Relaxed point defects in CaBe5N4 (I-4)

Each is one defect in a periodic cell, named by the atoms that it adds and removes. Nearby atoms may have rearranged, and its site needn't be the most stable one. Unless it was free, the lattice is the bulk crystal's, which may come from another functional.

One N vacancy (Be60Ca12N47, net moment 0.5 μB), relaxed in r2SCAN:
119
Lattice="-7.122 7.122 0 -7.122 -7.122 0 21.366 0 9.0783" pbc="T T T"
Ca -3.557 -3.561 0.002
Ca -3.555 3.534 0.001
N -7.742 -5.115 0.089
N -6.49 -2.021 0.091
Be -12.099 -1.174 0.127
Be -5.031 -1.085 0.128
Be -9.21 1.088 0.146
Be -2.085 1.08 0.131
N -7.758 2.01 0.093
N -6.476 5.149 0.085
Be -7.137 -3.55 0.776
Be -7.13 3.553 0.763
N -5.574 -4.2 1.423
N -1.538 -2.93 1.424
Be -2.475 -1.474 1.383
Be -4.649 1.474 1.387
N -5.582 2.94 1.424
N -1.547 4.184 1.424
Be -2.464 5.639 1.382
Be -4.639 -5.583 1.504
Ca -7.114 0.001 1.515
Ca -0.015 -0.002 1.531
N -2.951 -5.569 1.595
Be -1.477 -4.643 1.649
Be -5.644 -2.466 1.639
N -4.188 -1.552 1.602
N -2.934 1.549 1.602
Be -1.48 2.469 1.65
N -4.182 5.578 1.586
Be -5.656 4.648 1.65
Be 3.559 -0.008 2.238
Be -3.562 -0.002 2.269
Be 1.08 -5.036 2.897
Be -1.084 -2.083 2.899
N -2.018 -0.629 2.943
N 5.108 -0.629 2.926
N -5.11 0.628 2.94
N 2.008 0.634 2.93
Be 1.06 2.09 2.924
Be -1.085 5.037 2.896
Ca -3.562 3.561 3.025
Ca 3.571 3.586 3.041
N -0.635 -5.114 3.112
N 0.631 -2.006 3.117
N -0.636 2.013 3.123
N 0.628 5.107 3.112
Be -5.037 -1.084 3.159
Be 2.086 -1.079 3.161
Be -2.092 1.083 3.161
Be 5.028 1.077 3.161
Be -0.002 -3.561 3.781
Be -0.011 3.572 3.794
Be 2.478 -5.64 4.404
N 1.546 -4.19 4.449
Be 4.646 -1.47 4.405
Be 2.476 1.478 4.415
N 5.576 4.188 4.449
Be 4.648 5.645 4.414
N 5.572 -2.931 4.454
Ca -0.004 -0.001 4.546
Ca 7.118 -0.002 4.537
N 1.542 2.932 4.453
N 4.185 -5.577 4.636
N 2.932 -1.544 4.622
N 4.186 1.546 4.625
N 2.931 5.573 4.636
Be 5.643 -4.647 4.671
Be 1.475 -2.477 4.666
Be 5.647 2.472 4.665
Be 1.474 4.646 4.672
Be 3.56 0 5.297
Be 10.679 -0.004 5.286
Be 8.202 -5.037 5.927
Be 6.037 -2.08 5.925
Be 8.195 2.084 5.907
Be 6.048 5.026 5.908
Ca 3.574 -3.527 6.038
N 5.109 -0.628 5.964
N 12.233 -0.637 5.967
N 2.007 0.628 5.964
N 9.131 0.629 5.975
Ca 3.557 3.537 6.044
N 7.752 -2.009 6.144
N 6.495 2.013 6.139
N 7.754 5.097 6.146
N 6.484 -5.115 6.151
Be 2.086 -1.086 6.182
Be 9.201 -1.078 6.178
Be 5.036 1.082 6.18
Be 12.156 1.077 6.172
Be 7.114 -3.562 6.808
Be 7.119 3.556 6.81
Be 9.595 -5.648 7.439
Be 11.798 -1.521 7.413
Be 9.627 1.518 7.357
Be 11.77 5.65 7.442
N 8.668 -4.18 7.48
N 12.697 -2.944 7.477
N 8.688 2.919 7.484
N 12.696 4.184 7.483
Ca 7.117 0.008 7.563
Ca 14.253 -0.001 7.568
N 11.311 -5.576 7.652
Be 12.768 -4.656 7.691
Be 8.582 -2.471 7.686
N 10.056 -1.506 7.676
N 11.288 1.524 7.67
Be 12.772 2.473 7.701
Be 8.602 4.647 7.698
N 10.055 5.573 7.653
Be 10.816 -0.046 8.241
Be 17.806 0.001 8.321
Be 13.168 -2.092 8.946
Be 15.315 -4.986 8.96
N 12.251 -0.631 8.981
N 19.353 -0.629 8.991
N 16.254 0.63 8.991
Be 15.327 2.09 8.951
Be 13.163 5.043 8.95
